Relaxed structures: Pd(111) on CaO(001) (rock salt structure)

The metal film is strained to fit the substrate, and the learned potential PET-MAD placed it. DFT then relaxed the substrate's upper half and the film's two nearest planes, with the rest of the film rigid.

The substrate's slab alone (32 Ca and 32 O atoms), relaxed in r2SCAN+rVV10:
64
Lattice="3.3798 3.3798 0 -13.5192 13.5192 0 0 0 27.5819" pbc="T T F"
Ca -1.69 1.689 5.5
Ca 1.69 1.689 5.5
O 0 3.379 5.522
O 3.38 3.379 5.522
Ca -5.07 5.069 5.5
Ca -1.69 5.069 5.5
O -3.38 6.759 5.522
O 0 6.759 5.522
Ca -8.449 8.449 5.5
Ca -5.07 8.449 5.5
O -6.76 10.139 5.522
O -3.38 10.139 5.522
Ca -11.829 11.829 5.5
Ca -8.45 11.829 5.5
O -10.139 13.518 5.522
O -6.76 13.518 5.522
Ca 0 0 7.859
O -1.69 1.69 7.859
O 1.69 1.69 7.859
Ca -3.38 3.38 7.859
Ca 0 3.38 7.859
O -5.07 5.07 7.859
O -1.69 5.07 7.859
Ca -6.76 6.76 7.859
Ca -3.38 6.76 7.859
O -8.45 8.45 7.859
O -5.07 8.45 7.859
Ca -10.139 10.139 7.859
Ca -6.76 10.139 7.859
O -11.829 11.829 7.859
O -8.45 11.829 7.859
Ca -10.139 13.519 7.859
O 0 0 10.268
Ca -1.69 1.69 10.257
Ca 1.69 1.69 10.257
O -3.38 3.38 10.268
O 0 3.38 10.268
Ca -5.07 5.07 10.257
Ca -1.69 5.07 10.257
O -6.76 6.759 10.268
O -3.38 6.759 10.268
Ca -8.45 8.449 10.257
Ca -5.07 8.449 10.257
O -10.139 10.139 10.268
O -6.76 10.139 10.268
Ca -11.829 11.829 10.257
Ca -8.45 11.829 10.257
O -10.139 13.519 10.268
Ca 0 0 12.62
O -1.69 1.69 12.596
O 1.69 1.69 12.596
Ca -3.38 3.38 12.62
Ca 0 3.38 12.62
O -5.07 5.069 12.596
O -1.69 5.069 12.596
Ca -6.76 6.759 12.62
Ca -3.38 6.759 12.62
O -8.45 8.449 12.596
O -5.07 8.449 12.596
Ca -10.139 10.139 12.62
Ca -6.76 10.139 12.62
O -11.829 11.829 12.596
O -8.45 11.829 12.596
Ca -10.139 13.519 12.62

The strained film alone (56 Pd atoms), relaxed in r2SCAN+rVV10:
56
Lattice="3.3798 3.3798 0 -13.5192 13.5192 0 0 0 27.5819" pbc="T T F"
Pd -0.545 2.798 14.734
Pd 2.111 3.522 14.734
Pd -2.476 4.729 14.734
Pd 0.179 5.453 14.734
Pd -4.407 6.66 14.734
Pd -1.752 7.384 14.734
Pd -6.339 8.591 14.734
Pd -3.683 9.316 14.734
Pd -8.27 10.523 14.734
Pd -5.614 11.247 14.734
Pd -10.201 12.454 14.734
Pd -7.546 13.178 14.734
Pd -12.133 14.385 14.734
Pd -9.477 15.11 14.734
Pd -0.148 1.264 17.009
Pd -2.08 3.195 17.009
Pd 0.576 3.919 17.009
Pd -4.011 5.126 17.009
Pd -1.355 5.85 17.009
Pd -5.942 7.058 17.009
Pd -3.287 7.782 17.009
Pd -7.874 8.989 17.009
Pd -5.218 9.713 17.009
Pd -9.805 10.92 17.009
Pd -7.149 11.644 17.009
Pd -11.736 12.851 17.009
Pd -9.081 13.576 17.009
Pd -11.012 15.507 17.009
Pd 0.974 2.387 19.253
Pd -0.957 4.318 19.253
Pd 1.698 5.043 19.253
Pd -2.889 6.25 19.253
Pd -0.233 6.974 19.253
Pd -4.82 8.181 19.253
Pd -2.164 8.905 19.253
Pd -6.751 10.112 19.253
Pd -4.096 10.837 19.253
Pd -8.683 12.044 19.253
Pd -6.027 12.768 19.253
Pd -10.614 13.975 19.253
Pd -7.958 14.699 19.253
Pd -9.89 16.63 19.253
Pd -0.555 2.789 21.5
Pd 2.1 3.514 21.5
Pd -2.486 4.721 21.5
Pd 0.169 5.445 21.5
Pd -4.418 6.652 21.5
Pd -1.762 7.376 21.5
Pd -6.349 8.583 21.5
Pd -3.693 9.308 21.5
Pd -8.28 10.515 21.5
Pd -5.625 11.239 21.5
Pd -10.212 12.446 21.5
Pd -7.556 13.17 21.5
Pd -12.143 14.377 21.5
Pd -9.487 15.101 21.5
